Relaxed structures from a DFT study of interstitial H in amorphous In-Ga-Zn oxide (In:Ga:Zn = 3:2:1)

They can include metastable forms and reference structures, such as a clean host or a free molecule. Learned potentials proposed many of the starting structures, and made any amorphous part.

A periodic cell (Ga24HIn36O102Zn12, charge -1), relaxed in HSE06:
175
Lattice="13.0773 0 0 0 13.0773 0 0 0 13.0773" pbc="T T T"
In 1.151 4.012 0.211
O 5.391 6.671 0.466
In 10.599 9.377 0.563
O 0.775 10.486 0.598
Ga 11.878 1.336 0.656
O 2.756 5.432 0.777
In 8.765 12.881 0.801
In 8.995 5.185 0.884
O 12.589 8.178 0.935
O 2.974 12.316 0.947
O 3.12 8.929 1.097
O 2.071 2.334 1.156
O 4.966 1.377 1.438
O 7.735 11.195 1.381
O 0.105 0.232 1.476
In 6.804 2.535 1.512
Zn 7.68 8.392 1.532
Ga 1.216 8.846 1.631
O 5.273 4.027 1.697
O 11.425 2.475 2.05
O 0.272 4.656 2.017
O 10.951 10.86 2.046
O 10.465 5.924 2.104
O 7.836 6.542 2.141
O 8.54 3.594 2.181
O 6.055 9.29 2.244
In 12.406 6.496 2.262
In 12.909 11.397 2.295
Zn 4.283 12.802 2.277
In 3.676 2.799 2.372
In 5.893 5.889 2.427
O 9.492 8.691 2.495
O 9.188 0.684 2.555
Ga 2.621 5.866 2.582
O 1.333 7.184 2.611
Ga 4.316 8.694 2.58
Ga 9.75 2.389 2.8
Zn 1.275 0.817 3.01
Ga 12.663 3.404 3.12
O 4.169 6.901 3.074
Ga 6.861 10.863 3.113
O 0.797 9.771 3.192
O 5.852 12.429 3.31
O 3.169 0.917 3.529
Ga 10.021 10.147 3.517
O 6.74 2.253 3.672
O 2.928 4.327 3.663
In 9.49 6.919 3.743
O 0.744 2.328 3.96
O 3.729 9.648 4.02
O 8.621 11.22 3.967
O 0.563 12.333 4.113
O 11.796 7.079 4.231
O 6.236 5.122 4.346
Zn 9.267 0.059 4.391
Ga 6.316 0.692 4.511
O 9.463 2.367 4.598
O 11.772 3.963 4.575
Zn 12.838 8.719 4.6
Zn 2.049 10.59 4.634
In 7.852 3.827 4.712
O 11.195 9.81 4.87
O 6.411 10.29 4.918
Zn 1.892 3.384 5.095
O 9.259 5.41 5.119
Ga 3.314 0.519 5.334
O 10.893 0.063 5.411
Ga 4.911 9.408 5.447
O 8.73 8.297 5.463
In 4.814 5.864 5.609
Ga 12.699 12.787 5.606
O 7.698 0.124 5.659
O 4.996 1.122 5.705
O 5.732 7.744 5.717
In 11.853 5.569 5.824
In 11.062 2.343 5.904
O 1.031 9.458 5.913
Zn 7.818 11.143 5.884
O 2.861 11.937 5.854
O 2.949 6.51 5.978
O 2.625 1.856 6.467
O 12.803 1.32 6.574
Ga 7.296 8.082 6.616
In 10.35 8.961 6.594
Zn 2.389 8.167 6.748
O 8.053 3.567 6.821
O 0.994 3.824 6.765
O 0.268 6.621 6.77
O 3.844 9.533 6.938
O 9.309 10.817 7.118
O 12.532 11.696 7.085
O 10.984 3.933 7.213
O 4.942 4.527 7.226
Zn 1.804 5.482 7.168
O 10.806 6.929 7.233
In 9.339 5.295 7.336
O 5.528 11.752 7.254
H 5.973 10.89 7.392
In 7.614 1.223 7.494
Ga 1.056 2.149 7.541
Ga 3.565 11.315 7.546
O 9.778 1.24 7.636
In 4.492 1.989 7.648
Ga 0.49 10.184 7.555
O 7.769 6.63 7.702
In 10.649 12.408 7.657
O 6.935 9.44 7.863
Zn 6.573 3.733 7.97
O 11.932 9.229 8.033
Ga 12.562 7.424 8.217
O 1.301 8.521 8.432
O 3.78 0.125 8.495
O 1.841 11.14 8.484
O 2.433 5.891 8.904
O 7.495 12.568 8.965
In 10.347 2.663 9.089
In 8.372 10.554 9.1
Ga 5.488 12.434 9.126
O 3.771 3.136 9.228
In 4.361 5.242 9.195
O 5.362 7.193 9.167
O 1.015 1.404 9.255
O 9.674 4.752 9.441
Ga 7.048 6.531 9.372
O 4.402 10.923 9.402
O 6.552 4.726 9.643
In 5.376 9.164 9.614
O 10.366 11.535 9.568
O 9.557 8.935 9.787
O 12.521 6.613 9.883
Zn 11.287 9.794 9.924
In 2.118 12.722 9.882
O 12.132 3.312 9.963
O 8.492 2.411 10.124
In 2.068 9.178 10.216
O 11.146 0.87 10.279
O 5.721 0.465 10.591
O 7.03 9.888 10.621
Ga 12.778 1.687 10.667
In 1.545 5.569 10.66
In 11.37 5.044 10.798
O 13.008 9.489 10.832
In 7.726 0.718 10.868
Ga 3.338 2.653 10.916
O 7.963 6.679 10.931
In 8.22 4.331 11
O 1.851 3.628 11.343
O 3.94 5.588 11.26
Ga 9.01 8.109 11.314
O 2.1 10.987 11.294
Ga 10.574 12.459 11.297
O 3.026 0.848 11.446
O 3.98 8.957 11.364
O 0.403 12.847 11.464
O 1.731 7.513 11.602
O 8.665 12.143 11.761
In 12.712 7.617 11.917
Ga 0.182 11.002 11.977
O 4.756 2.797 12.057
O 9.933 4.653 12.216
O 13.013 5.46 12.166
O 10.655 7.828 12.176
O 11.332 10.955 12.183
In 5.041 0.691 12.536
O 12.993 2.167 12.529
In 7.132 10.681 12.502
In 3.613 7.227 12.612
In 5.206 4.704 12.694
In 3.492 10.641 12.8
O 5.308 11.617 12.762
O 7.275 4.285 12.88
O 8.477 9.035 12.895
O 10.526 0.457 12.969
O 7.294 1.13 13.045
In 1.663 0.616 13.059

A periodic cell (Ga24In36O102Zn12), relaxed in r2SCAN:
174
Lattice="13.0773 0 0 0 13.0773 0 0 0 13.0773" pbc="T T T"
In 1.637 0.562 0.03
In 3.295 10.738 0.038
O 5.077 11.881 0.053
In 1.18 3.883 0.284
O 5.336 6.691 0.639
In 10.745 9.442 0.593
O 0.834 10.423 0.56
Ga 11.833 1.284 0.657
In 8.652 12.699 0.691
In 8.939 5.157 0.81
O 12.62 8.144 0.901
O 2.982 4.792 1.11
O 3.075 8.847 1.203
O 7.542 11.071 1.233
O 2.053 2.166 1.326
Zn 7.675 8.469 1.433
O 2.687 12.308 1.391
O 0.043 0.212 1.461
O 4.966 1.387 1.5
In 6.876 2.288 1.748
Ga 1.222 8.735 1.662
O 5.54 3.991 1.81
O 0.267 4.522 2.042
O 10.462 5.818 2.042
O 11.37 2.374 2.083
O 7.89 6.602 2.129
O 11.022 10.919 2.088
O 8.496 3.613 2.239
In 12.404 6.387 2.17
In 3.744 2.926 2.34
O 9.546 8.724 2.324
In 13.033 11.389 2.276
Zn 4.338 12.799 2.31
O 8.757 0.762 2.448
O 6.055 9.205 2.388
In 5.997 5.907 2.534
O 1.347 7.007 2.498
Ga 4.306 8.594 2.62
Ga 2.653 5.745 2.663
Ga 9.692 2.32 2.769
Zn 1.543 0.78 2.926
Ga 12.681 3.236 3.122
O 4.159 6.792 3.195
O 0.725 9.661 3.187
Ga 6.839 10.813 3.193
O 5.844 12.407 3.448
Ga 10.002 10.137 3.476
In 9.515 6.887 3.645
O 3.376 1.009 3.702
O 8.584 11.205 3.829
O 6.597 2.259 3.872
O 3.051 4.313 3.92
O 0.732 2.143 3.999
O 3.668 9.605 4.011
O 11.778 7.053 4.137
O 0.785 12.278 4.079
Zn 9.177 13.03 4.287
O 6.33 5.191 4.48
O 9.425 2.283 4.579
O 11.817 3.893 4.551
Zn 12.713 8.731 4.621
Zn 2.024 10.579 4.614
Ga 6.277 0.671 4.667
In 7.888 3.804 4.672
O 11.04 9.743 4.924
O 6.408 10.229 5.044
Zn 1.853 3.261 5.12
O 9.373 5.33 5.13
O 10.925 0.055 5.152
O 8.684 8.14 5.253
Ga 3.404 0.425 5.433
In 4.514 5.681 5.385
Ga 4.853 9.355 5.409
Ga 12.747 12.815 5.423
O 5.534 7.613 5.612
O 7.713 0.068 5.721
In 11.753 5.572 5.718
In 11.099 2.302 5.826
O 1.006 9.417 5.859
O 3.026 11.809 5.899
O 2.762 6.44 6.015
O 5.093 0.989 6.093
Ga 7.229 7.687 6.248
Zn 7.267 11.27 6.411
O 2.534 1.696 6.519
O 12.767 1.226 6.578
Zn 2.31 8.124 6.731
In 10.049 9.024 6.66
O 7.832 3.249 6.784
O 0.991 3.741 6.79
O 0.103 6.519 6.841
O 12.498 11.614 6.795
O 3.86 9.414 6.964
O 4.701 4.279 7.087
O 10.954 3.901 7.163
Zn 1.665 5.44 7.279
O 7.483 6.109 7.317
O 10.653 7.038 7.257
O 9.085 10.889 7.269
In 7.995 1.317 7.415
In 9.416 5.319 7.372
In 10.697 12.336 7.446
Ga 0.389 10.17 7.468
O 10.068 1.257 7.575
Ga 0.961 2.087 7.571
Zn 6.543 4.33 7.608
In 4.238 2.132 7.665
Ga 3.507 11.246 7.656
O 5.683 11.284 7.674
O 7.298 8.578 7.936
O 11.798 9.297 7.996
Ga 12.437 7.487 8.21
O 1.169 8.516 8.348
O 1.633 11.23 8.449
O 3.89 13.027 8.621
In 5.459 9.335 8.712
O 7.567 12.968 8.828
O 2.444 5.807 8.962
Ga 7.034 6.891 9.05
In 10.473 2.744 9.091
O 5.242 7.325 9.246
O 1.06 1.436 9.305
In 4.412 5.312 9.277
Ga 5.685 12.314 9.268
O 3.929 3.142 9.376
O 9.801 4.821 9.395
O 3.848 10.379 9.414
O 6.504 4.931 9.464
In 8.533 11.047 9.463
O 10.638 11.74 9.492
O 8.419 2.569 9.817
O 12.293 3.448 9.935
O 12.43 6.779 9.934
O 9.494 9.283 9.946
Zn 11.322 9.905 9.893
In 2.134 12.729 9.932
In 2.089 9.401 10.005
O 6.568 10.734 10.215
O 11.138 1.13 10.433
O 8.11 6.795 10.526
O 5.777 0.509 10.606
Ga 12.847 1.824 10.715
In 8.192 4.569 10.797
In 11.47 5.125 10.846
In 1.747 5.686 10.84
O 13.038 9.586 10.767
In 7.781 0.973 10.878
Ga 3.338 2.65 11.01
Ga 9.009 8.171 11.3
Ga 10.659 12.6 11.288
O 1.864 3.638 11.398
O 3.935 5.704 11.394
O 2.124 11.066 11.391
O 8.754 12.264 11.443
O 3.028 0.858 11.53
O 1.985 7.791 11.515
O 0.364 12.909 11.476
In 12.8 7.755 11.855
Ga 0.202 11.047 11.968
O 4.742 2.861 12.149
O 9.943 4.696 12.13
O 4.679 9.416 12.118
O 0.108 5.616 12.236
O 10.633 7.951 12.201
O 11.363 11.034 12.192
In 3.964 7.563 12.444
In 6.49 10.46 12.415
In 5.111 0.801 12.552
O 12.968 2.219 12.597
O 8.016 8.973 12.646
O 7.284 4.543 12.675
In 5.179 4.733 12.873
O 10.429 0.446 13.019
O 7.315 1.167 13.008
